Relaxed structures: In0.125Ga0.875As/Al0.0625Ga0.9375As0.625Sb0.375 on Al0.0625Ga0.9375As0.625Sb0.375(001)

Each layer is strained to the substrate's lattice, and an alloy is one quasirandom cell.

Bulk In0.125Ga0.875As, strained in its (001) plane (In0.125Ga0.875As), relaxed in r2SCAN+rVV10:
{"group": "C2", "cell": {"a": 11.65, "b": 11.65, "c": 11.189, "beta": 90.0}, "sites": [["As", "2a", 0, 0.2501, 0], ["As", "2a", 0, 0.7386, 0], ["As", "2b", 0, 0.2516, 0.5], ["As", "2b", 0, 0.7501, 0.5], ["As", "4c", 0.001, 0.4991, 0.2523], ["As", "4c", 0.0056, 0.0055, 0.257], ["As", "4c", 0.2441, 0.2452, 0.2594], ["As", "4c", 0.2446, 0.5058, 0.9926], ["As", "4c", 0.2493, 0.4992, 0.4977], ["As", "4c", 0.25, 0.7499, 0.25], ["Ga", "4c", 0.1231, 0.3751, 0.8728], ["Ga", "4c", 0.1233, 0.3749, 0.3771], ["Ga", "4c", 0.1248, 0.1269, 0.6233], ["Ga", "4c", 0.1249, 0.6229, 0.6223], ["Ga", "4c", 0.1251, 0.6228, 0.1266], ["Ga", "4c", 0.1251, 0.1272, 0.1279], ["Ga", "4c", 0.1269, 0.875, 0.3771], ["In", "4c", 0.127, 0.8753, 0.8731]]}

Bulk Al0.0625Ga0.9375As0.625Sb0.375, strained in its (001) plane (1 Al, 10 As, 15 Ga and 6 Sb atoms), relaxed in r2SCAN+rVV10:
32
Lattice="8.2378 0 0 0 8.2378 0 0 0 11.6464" pbc="T T T"
Ga 4.201 0.005 0.604
Ga 4.203 4.114 0.599
Al 8.124 0.124 0.7
Ga 8.139 4.007 0.697
Sb 2.085 0.04 2.137
As 6.134 0.036 2.132
Sb 2.085 4.08 2.135
As 6.139 4.085 2.124
Ga 6.17 6.176 3.477
Ga 6.077 2.062 3.588
Ga 2.056 6.178 3.639
Ga 2.18 2.059 3.758
Sb 8.213 2.06 5.147
Sb 4.152 6.176 5.139
Sb 8.198 6.178 5.145
As 4.165 2.06 5.157
Ga 4.138 0.098 6.629
Ga 4.137 4.019 6.628
Ga 8.229 0.003 6.732
Ga 8.229 4.115 6.733
As 2.097 0.027 8.061
As 6.149 0.028 8.059
As 2.098 4.09 8.06
As 6.146 4.089 8.056
Ga 2.168 6.176 9.416
Ga 6.082 6.175 9.369
Ga 2.069 2.06 9.502
Ga 6.17 2.061 9.459
As 4.151 2.059 10.866
As 8.204 2.061 10.856
As 4.157 6.179 10.865
Sb 8.213 6.175 10.873

A superlattice of the two layers (2 Al, 37 As, 42 Ga, 4 In and 11 Sb atoms), relaxed in r2SCAN:
96
Lattice="8.2378 0 0 0 8.2378 0 0 0 34.2539" pbc="T T T"
Ga 4.124 0.052 0.726
Ga 4.125 4.071 0.723
Ga 8.233 4.137 0.784
In 0.002 8.222 0.794
As 2.075 4.108 2.148
As 6.165 4.205 2.107
As 2.172 0.016 2.228
As 6.067 8.153 2.188
Ga 2.082 2.077 3.587
In 6.168 2.08 3.601
Ga 2.1 6.165 3.556
Ga 6.143 6.162 3.58
As 0.008 6.179 4.915
As 0.101 2.059 5.024
As 4.115 6.163 4.98
As 4.028 2.07 5.056
Ga 0.022 4.14 6.339
Ga 0.022 8.216 6.342
Ga 4.104 4.132 6.361
Ga 4.103 8.222 6.363
As 2.07 4.134 7.714
As 6.173 4.12 7.689
As 2.057 8.225 7.736
As 6.185 8.237 7.711
Ga 2.072 2.075 9.073
Ga 6.167 2.073 9.078
Ga 2.071 6.166 9.07
Ga 6.165 6.165 9.074
As 0.007 2.148 10.408
As 0.017 6.094 10.381
As 4.112 2.057 10.482
As 4.096 6.181 10.452
Ga 0.03 4.137 11.832
Ga 4.095 4.139 11.837
In 0.033 8.225 11.857
Ga 4.088 8.217 11.852
As 6.182 4.215 13.136
As 6.082 8.136 13.234
As 2.062 4.123 13.272
As 2.155 0.001 13.371
In 6.157 2.085 14.612
Ga 6.169 6.149 14.629
Ga 2.087 2.085 14.7
Ga 2.071 6.157 14.707
As 4.158 6.151 16.05
As 8.199 6.169 16.048
As 0.057 2.062 16.089
As 4.066 2.079 16.138
Al 8.143 0.003 17.424
Ga 8.162 4.108 17.449
Ga 4.184 8.212 17.425
Ga 4.188 4.138 17.463
As 6.162 0.017 18.877
Sb 2.062 4.124 18.945
As 6.17 4.102 18.893
Sb 2.061 8.233 18.921
Ga 6.177 6.18 20.244
Ga 6.115 2.056 20.322
Ga 2.165 2.053 20.493
Ga 2.054 6.185 20.465
As 4.173 2.057 21.865
Sb 8.22 2.056 21.9
Sb 4.169 6.177 21.905
Sb 8.183 6.18 21.921
Ga 4.145 0.108 23.359
Ga 4.143 4.007 23.357
Ga 8.225 0.008 23.477
Ga 8.224 4.109 23.477
As 2.096 0.029 24.779
As 6.149 0.033 24.787
As 2.099 4.087 24.781
As 6.144 4.084 24.788
Ga 2.164 6.178 26.125
Ga 6.084 6.178 26.086
Ga 2.065 2.057 26.208
Ga 6.17 2.057 26.174
As 4.146 2.049 27.55
As 8.202 2.06 27.559
As 4.151 6.188 27.558
Sb 8.215 6.177 27.59
Ga 4.187 0.01 28.942
Ga 4.195 4.109 28.893
Ga 8.132 3.999 29.044
Al 8.113 0.134 29.051
Sb 2.105 4.06 30.433
As 6.103 4.079 30.426
As 6.116 0.044 30.467
Sb 2.08 0.064 30.474
Ga 6.134 6.163 31.771
Ga 6.041 2.08 31.912
Ga 2.066 6.164 31.901
Ga 2.217 2.08 32.103
Sb 8.204 2.142 33.398
Sb 8.2 6.098 33.35
Sb 4.124 6.18 33.436
As 4.176 2.063 33.55
